Relaxed point defects in CrAl3Ag4Mg8Te16 (P-4m2)

Each is one defect in a periodic cell, named by the atoms that it adds and removes. Nearby atoms may have rearranged, and its site needn't be the most stable one. Unless it was free, the lattice is the bulk crystal's, which may come from another functional.

One Mg vacancy (Ag8Al6Cr2Mg15Te32, net moment 4.2 μB), relaxed in r2SCAN:
63
Lattice="-9.1198 -9.1198 0 0 9.1198 12.4132 -18.2396 18.2396 24.8265" pbc="T T T"
Al -4.623 -4.546 0.058
Te -2.126 0.028 1.505
Te -6.686 -4.748 1.599
Mg -6.842 -2.415 3.05
Mg -2.173 2.313 3.188
Te -9.109 -2.399 4.701
Te -4.551 2.151 4.692
Te -6.716 -0.005 7.697
Te -2.157 4.556 7.69
Mg -15.933 -2.26 9.311
Mg -11.409 -2.28 9.289
Mg -11.393 2.262 9.31
Mg -6.831 2.258 9.33
Te -4.547 6.728 10.931
Te -9.117 2.135 10.966
Te -9.106 6.951 10.976
Al -13.661 4.564 12.43
Ag -4.533 9.122 12.421
Ag -8.988 4.547 12.491
Te -15.841 4.578 13.909
Te -11.482 4.554 13.894
Te -6.966 9.084 13.891
Mg -15.966 2.283 15.511
Mg -11.393 6.826 15.519
Te -18.232 6.754 17.14
Te -13.685 6.949 17.116
Te -9.133 11.521 17.111
Ag -13.68 13.517 18.51
Al -18.239 4.568 18.61
Ag -9.12 9.116 18.607
Al -13.671 9.186 18.554
Ag -4.568 13.671 18.616
Te -15.838 9.113 20.094
Te -11.518 9.122 20.104
Te -11.304 13.667 20.1
Te -6.965 13.673 20.137
Mg -15.937 11.394 21.682
Mg -15.938 15.938 21.696
Mg -11.398 15.956 21.718
Te -18.235 11.278 23.33
Te -13.68 11.52 23.339
Te -13.676 15.862 23.353
Cr -18.253 9.133 24.835
Ag -18.243 13.68 24.832
Ag -22.876 9.141 24.853
Cr -18.185 18.202 24.863
Te -20.632 13.671 26.316
Te -11.297 18.265 26.312
Te -16.136 18.383 26.354
Mg -20.509 15.947 27.93
Mg -15.969 16.023 27.907
Mg -11.504 20.551 28.017
Te -13.892 20.332 29.37
Te -18.05 20.676 29.405
Te -22.804 16.039 29.53
Al -22.794 18.216 31.013
Ag -18.232 18.381 30.957
Al -18.244 22.726 30.962
Te -20.615 18.233 32.506
Te -16.069 22.792 32.497
Mg -20.543 20.518 34.115
Te -18.225 25.201 35.742
Te -22.791 20.651 35.756
